Relaxed point defects in InGa2N3 (Cmc21)

Each is one defect in a periodic cell, named by the atoms that it adds and removes. Nearby atoms may have rearranged, and its site needn't be the most stable one. Unless it was free, the lattice is the bulk crystal's, which may come from another functional.

One N vacancy (Ga32In16N47, net moment 0.5 μB), relaxed in r2SCAN:
95
Lattice="0 11.4406 0 9.919 -5.7203 0 -9.919 11.4406 -10.6698" pbc="T T T"
N 0 10.339 -10.166
N -4.963 13.192 -10.175
N 0 16.045 -10.185
N -4.956 18.912 -10.175
N -1.775 7.698 -9.954
N -6.748 10.556 -9.982
N -3.168 10.558 -9.982
N -8.144 13.418 -9.954
N -1.793 13.418 -9.979
N -6.751 16.278 -9.982
N -3.171 16.276 -9.982
N -8.126 19.139 -9.979
In 0 4.815 -7.997
In -4.991 7.583 -8.01
Ga -1.805 7.686 -8.028
Ga 1.805 7.686 -8.028
In 0 10.446 -8.007
Ga -6.655 10.491 -8.032
Ga -3.278 10.517 -8.033
In -4.928 13.304 -8.01
Ga -1.678 13.375 -8.029
Ga 1.678 13.375 -8.029
Ga -6.641 16.237 -8.033
Ga -3.264 16.212 -8.032
N -4.958 9.683 -7.508
N 0 12.54 -7.506
N -4.961 15.403 -7.508
N 1.782 3.742 -7.318
N -3.19 6.587 -7.305
N -1.79 9.46 -7.305
N 1.79 9.46 -7.305
N -6.729 12.307 -7.305
N -3.155 12.316 -7.308
N -1.782 15.183 -7.318
N -6.764 18.037 -7.308
In 0 6.748 -5.552
Ga 1.685 3.804 -5.366
Ga -3.261 12.378 -5.352
Ga 3.261 12.378 -5.352
Ga -1.685 15.244 -5.366
Ga -3.271 6.651 -5.34
Ga 3.271 6.651 -5.34
Ga -1.689 9.512 -5.341
Ga 1.689 9.512 -5.341
In -4.959 9.582 -5.335
In 0 12.445 -5.338
In -4.96 15.302 -5.335
N 0 4.657 -4.87
N 4.957 1.756 -4.843
N 4.962 7.477 -4.843
N 0 10.341 -4.845
N -1.771 7.689 -4.668
N 1.771 7.689 -4.668
N 1.786 1.993 -4.644
N -3.17 4.84 -4.645
N 3.17 4.84 -4.645
N -3.168 10.565 -4.643
N 3.168 10.565 -4.643
N -1.786 13.433 -4.644
Ga 6.654 -0.938 -2.69
Ga 1.689 1.93 -2.692
In 4.959 1.856 -2.672
In 0 4.742 -2.705
Ga 3.265 4.782 -2.69
Ga 6.653 4.783 -2.687
Ga -1.677 7.635 -2.709
Ga 1.677 7.635 -2.709
In 4.96 7.577 -2.672
In 0 10.435 -2.673
Ga 3.266 10.504 -2.687
Ga -1.689 13.37 -2.692
N 4.958 3.961 -2.177
N 0 6.823 -2.164
N 4.961 9.682 -2.177
N 0 12.543 -2.176
N 3.164 0.878 -1.971
N 6.753 0.876 -1.986
N -1.779 3.739 -1.976
N 1.779 3.739 -1.976
N 3.166 6.596 -1.986
N 6.755 6.598 -1.971
N -1.79 9.447 -1.986
N 1.79 9.447 -1.986
In 4.961 -1.865 -0.013
Ga 8.239 -1.917 -0.026
Ga 3.271 0.921 -0.021
Ga 6.654 0.931 -0.032
In 0 0.979 -0.02
Ga 1.68 3.803 -0.026
Ga 8.226 3.784 -0.028
In 4.958 3.856 -0.013
Ga 6.648 6.641 -0.021
In 0 6.723 -0.007
Ga 3.265 6.652 -0.032
Ga 1.693 9.504 -0.028
